Relaxed structures: SrSnO3/BiGaO3 on KSbO3(001)

Each layer is strained to the substrate's lattice, and an alloy is one ordered cell. In a superlattice, the layers' middles were held while the interfaces relaxed.

Bulk BiGaO3, strained in its (001) plane, started from a⁻a⁻c⁺ tilts (BiGaO3), relaxed in r2SCAN:
{"group": "Pnma", "cell": {"a": 5.606, "b": 7.577, "c": 5.606}, "sites": [["Bi", "4c", 0.044, 0.75, 0.4927], ["Ga", "4a", 0, 0, 0], ["O", "4c", 0.0251, 0.25, 0.0887], ["O", "8d", 0.2076, 0.0452, 0.7049]]}

Bulk BiGaO3, strained in its (001) plane, started from a⁻a⁻c⁻ tilts (BiGaO3), relaxed in r2SCAN:
{"group": "C2/c", "cell": {"a": 9.36, "b": 5.606, "c": 5.606, "beta": 125.87}, "sites": [["Bi", "4e", 0, 0.2336, 0.25], ["Ga", "4c", 0.25, 0.25, 0], ["O", "4e", 0, 0.1808, 0.75], ["O", "8f", 0.2234, 0.4476, 0.6739]]}

A superlattice of the two layers (11 Bi, 11 Ga, 72 O, 13 Sn and 13 Sr atoms), relaxed in r2SCAN:
120
Lattice="5.606 0 0 0 5.606 0 0 -0.0912 47.781" pbc="T T T"
O 4.485 3.967 0.144
O 4.072 1.218 0.24
Bi 5.435 2.463 1.817
O 0.431 0.118 1.881
O 2.427 3.009 1.923
Bi 2.608 5.302 1.915
O 4.074 1.27 3.396
O 4.53 3.935 3.532
Ga 5.538 0.014 3.777
Ga 2.822 2.793 3.82
O 1.732 4.485 4.036
O 1.264 1.576 4.141
Bi 5.535 3.098 5.625
Bi 2.618 0.259 5.706
O 3.306 2.7 5.701
O 5.175 5.431 5.679
O 1.149 1.639 7.235
O 1.654 4.442 7.235
Ga 0 0 7.577
Ga 2.803 2.803 7.577
O 3.952 1.164 7.919
O 4.457 3.967 7.919
O 0.497 0.14 9.471
Bi 5.565 2.556 9.471
O 2.306 2.943 9.471
Bi 2.844 5.359 9.471
O 3.952 1.164 11.024
O 4.457 3.967 11.024
Ga 0 0 11.366
Ga 2.803 2.803 11.366
O 1.149 1.639 11.708
O 1.654 4.442 11.708
Bi 2.762 0.247 13.26
O 3.3 2.663 13.26
Bi 0.041 3.05 13.26
O 5.109 5.466 13.26
O 1.107 1.656 14.826
O 1.609 4.43 14.807
Ga 5.599 -0.008 15.14
Ga 2.814 2.829 15.159
O 3.886 1.147 15.455
O 4.36 4.053 15.541
O 0.447 0.19 17.028
O 2.329 2.871 17.049
Bi 2.93 5.413 17.001
Bi 0.093 2.493 17.116
O 3.965 1.143 18.619
O 4.454 3.929 18.761
Ga 0.024 0.003 18.954
Ga 2.773 2.797 18.957
O 1.088 1.661 19.18
O 1.52 4.335 19.269
Bi 5.554 3.139 20.698
Sr 2.762 0.177 20.865
O 3.224 2.744 20.868
O 5.269 5.436 20.892
O 1.151 1.68 22.674
O 1.686 4.496 22.759
Sn 5.6 0.033 22.941
Sn 2.822 2.821 22.926
O 3.931 1.139 23.145
O 4.483 3.953 23.154
O 0.232 0.037 24.997
Sr 2.793 -0.03 25.005
Sr 0.022 2.774 24.999
O 2.581 2.795 24.993
O 4.497 1.668 26.964
O 3.927 4.465 26.95
Sn 0.015 -0.023 27.062
Sn 2.798 2.776 27.059
O 1.714 1.072 27.186
O 1.1 3.878 27.165
Sr 2.835 -0.048 29.133
O 5.479 -0.026 29.132
O 2.933 2.791 29.131
Sr 5.584 2.761 29.129
O 1.092 1.676 31.143
O 1.711 4.479 31.143
Sn 0 -0.035 31.2
Sn 2.803 2.768 31.2
O 3.895 1.057 31.257
O 4.514 3.86 31.257
O 0.092 -0.042 33.273
Sr 2.787 -0.042 33.273
Sr 0.016 2.761 33.273
O 2.711 2.761 33.273
Sn 0 -0.049 35.345
O 4.514 1.662 35.288
Sn 2.803 2.754 35.345
O 3.895 4.465 35.288
O 1.711 1.043 35.402
O 1.092 3.846 35.402
Sr 2.819 -0.056 37.418
O 5.514 -0.056 37.418
O 2.895 2.747 37.418
Sr 5.59 2.747 37.418
O 1.089 1.649 39.418
O 1.707 4.453 39.416
Sn 0 -0.06 39.49
Sn 2.797 2.743 39.481
O 3.899 1.039 39.557
O 4.503 3.841 39.558
Sr 2.771 -0.053 41.546
Sr 0.016 2.746 41.549
O 2.653 2.724 41.546
O 0.136 -0.077 41.561
O 4.497 1.627 43.509
O 3.89 4.432 43.499
Sn 5.59 -0.077 43.64
Sn 2.801 2.73 43.599
O 1.681 1.039 43.732
O 1.107 3.838 43.734
Sr 2.822 -0.069 45.667
O 3.021 2.705 45.659
Sr 5.576 2.721 45.679
O 5.37 5.491 45.706
O 1.135 1.531 47.517
O 1.691 4.436 47.576
Ga 0.02 5.47 47.636
Sn 2.772 2.693 47.671
